Relaxed point defects in Ti3AlC2 (P63/mmc)

Each is one defect in a periodic cell, named by the atoms that it adds and removes. Nearby atoms may have rearranged, and its site needn't be the most stable one. Unless it was free, the lattice is the bulk crystal's, which may come from another functional.

P in place of one C atom (Al18C35PTi54), relaxed in r2SCAN:
108
Lattice="-9.2073 0 0 4.6037 -7.9738 0 0 0 18.6314" pbc="T T T"
Ti -1.536 -7.973 0.005
Ti 1.536 -7.973 0.005
Ti 4.604 -7.973 0.001
Ti -3.07 -5.316 0.001
Ti 0 -5.316 0.006
Ti 3.07 -5.316 0.001
Ti -4.604 -2.66 0.005
Ti -1.535 -2.658 0.006
Ti 1.535 -2.658 0.006
C -3.069 -7.088 1.294
C 0 -7.087 1.296
C 3.069 -7.088 1.294
C -4.604 -4.43 1.294
C -1.535 -4.43 1.295
C 1.535 -4.43 1.295
C -6.139 -1.772 1.296
C -3.069 -1.772 1.296
C 0 -1.772 1.295
Ti -4.604 -6.202 2.365
Ti -1.535 -6.202 2.367
Ti 1.535 -6.202 2.367
Ti -6.138 -3.545 2.367
Ti -3.069 -3.545 2.367
Ti 0 -3.544 2.368
Ti -7.673 -0.885 2.367
Ti -4.604 -0.886 2.367
Ti -1.534 -0.885 2.367
Al 0 -5.317 4.647
Al -7.671 -2.657 4.647
Al -4.604 -2.654 4.649
Al -1.536 -2.657 4.647
Al -6.135 -0.002 4.649
Al -3.073 -0.002 4.649
Al -4.604 -7.969 4.653
Al -6.134 -5.318 4.653
Al -3.073 -5.318 4.653
Ti -1.528 -6.21 6.927
Ti 1.528 -6.21 6.927
Ti -6.134 -3.534 6.927
Ti -3.073 -3.534 6.927
Ti 0 -3.544 6.921
Ti -7.663 -0.887 6.927
Ti -4.604 -0.886 6.93
Ti -1.545 -0.887 6.927
Ti -4.604 -6.202 6.951
C -3.06 -7.093 8.003
C 0 -7.09 8.01
C 3.06 -7.093 8.003
C -4.604 -4.42 8.003
C -1.525 -4.425 7.996
C 1.525 -4.425 7.996
C -6.136 -1.771 8.01
C -3.071 -1.771 8.01
C 0 -1.783 7.996
Ti -2.99 -5.27 9.267
Ti 0 -5.318 9.308
Ti 2.99 -5.27 9.267
Ti -7.671 -2.657 9.308
Ti -1.537 -2.657 9.308
Ti -4.604 -2.64 9.301
Ti 0 -0.091 9.267
Ti -6.123 -0.009 9.301
Ti -3.084 -0.009 9.301
C -1.515 -6.202 10.601
C 1.515 -6.202 10.601
C -6.148 -3.527 10.601
C -3.059 -3.527 10.601
C 0 -3.544 10.599
C -7.663 -0.903 10.601
C -4.604 -0.886 10.594
C -1.544 -0.903 10.601
P -4.604 -6.202 10.686
Ti 0 -7.093 11.683
Ti -1.525 -4.425 11.682
Ti 1.525 -4.425 11.682
Ti -6.133 -1.769 11.683
Ti -3.074 -1.769 11.683
Ti 0 -1.783 11.682
Ti -2.908 -7.181 11.782
Ti 2.908 -7.181 11.782
Ti -4.604 -4.244 11.782
Al -3.044 -5.301 13.987
Al 0 -5.321 13.974
Al 3.044 -5.301 13.987
Al -7.668 -2.655 13.974
Al -1.539 -2.655 13.974
Al -4.604 -2.603 14.014
Al -6.091 -0.027 14.014
Al -3.116 -0.027 14.014
Al 0 -0.029 13.987
Ti -3.068 -7.089 16.262
Ti 0 -7.087 16.279
Ti 3.068 -7.089 16.262
Ti -4.604 -4.428 16.262
Ti -1.533 -4.429 16.274
Ti 1.533 -4.429 16.274
Ti -6.139 -1.772 16.279
Ti -3.069 -1.772 16.279
Ti 0 -1.774 16.274
C -4.604 -6.202 17.336
C -1.537 -6.201 17.344
C 1.537 -6.201 17.344
C -6.138 -3.546 17.344
C -3.07 -3.546 17.344
C 0 -3.544 17.346
C -7.674 -0.884 17.344
C -1.533 -0.884 17.344
C -4.604 -0.886 17.351
